Relaxed structures: Fm-3m TiN(100) on Fm-3m LaS(100)

2 cells of TiN(100) on 1 of LaS(100), with [010] along [011]; the film is strained by −2.0% and −2.0% in the plane and +0.9% along its normal. The learned potential PET-MAD placed the film on the substrate, for up to three pairs of terminations. DFT then relaxed up to 6 Å on each side of the interface, with the rest of the substrate held and the rest of the film rigid, and the same atoms of each slab alone.

The interface (4 La, 12 N, 4 S and 12 Ti atoms), relaxed in r2SCAN+rVV10:
32
Lattice="4.1477 0 0 0 4.1477 0 0 0 35.84" pbc="T T F"
S 4.146 0.006 6.554
La 2.072 2.08 6.801
La 0 0.004 9.599
S 2.072 2.078 9.607
La 2.073 2.078 12.497
S 4.147 0.004 12.602
S 2.072 2.079 15.397
La 4.146 0.005 15.618
N 4.146 0.005 18.295
Ti 2.072 0.006 18.628
N 2.072 2.079 18.568
Ti 4.146 2.079 18.628
N 2.072 0.005 20.618
N 4.146 2.08 20.618
Ti 4.145 0.006 20.699
Ti 2.072 2.079 20.7
Ti 2.072 0.006 22.754
N 4.146 0.006 22.811
N 2.072 2.08 22.835
Ti 4.146 2.079 22.754
N 2.073 0.005 24.902
Ti 4.146 0.006 24.935
Ti 2.072 2.08 24.935
N 4.147 2.079 24.902
Ti 2.069 0.003 27.024
N 4.145 0.003 27.047
N 2.071 2.077 27.047
Ti 4.143 2.077 27.024
Ti 4.145 0.003 29.047
Ti 2.071 2.077 29.047
N 2.072 0.005 29.254
N 4.146 2.079 29.254

The strained slab of Fm-3m TiN(100) alone (12 N and 12 Ti atoms), relaxed in r2SCAN+rVV10:
24
Lattice="4.1477 0 0 0 4.1477 0 0 0 24" pbc="T T F"
N 4.145 0.007 6.619
N 2.071 2.081 6.619
Ti 2.071 0.007 6.796
Ti 4.145 2.081 6.796
N 2.071 0.008 8.777
N 4.145 2.081 8.778
Ti 4.145 0.008 8.855
Ti 2.071 2.081 8.855
Ti 2.071 0.008 10.903
Ti 4.145 2.082 10.903
N 4.145 0.008 10.973
N 2.071 2.082 10.973
N 2.072 0.007 13.051
Ti 4.145 0.009 13.084
Ti 2.071 2.082 13.084
N 4.146 2.081 13.051
Ti 2.068 0.006 15.173
N 4.144 0.005 15.196
N 2.07 2.079 15.196
Ti 4.142 2.079 15.173
Ti 4.144 0.005 17.196
Ti 2.071 2.079 17.196
N 2.071 0.007 17.403
N 4.145 2.081 17.403
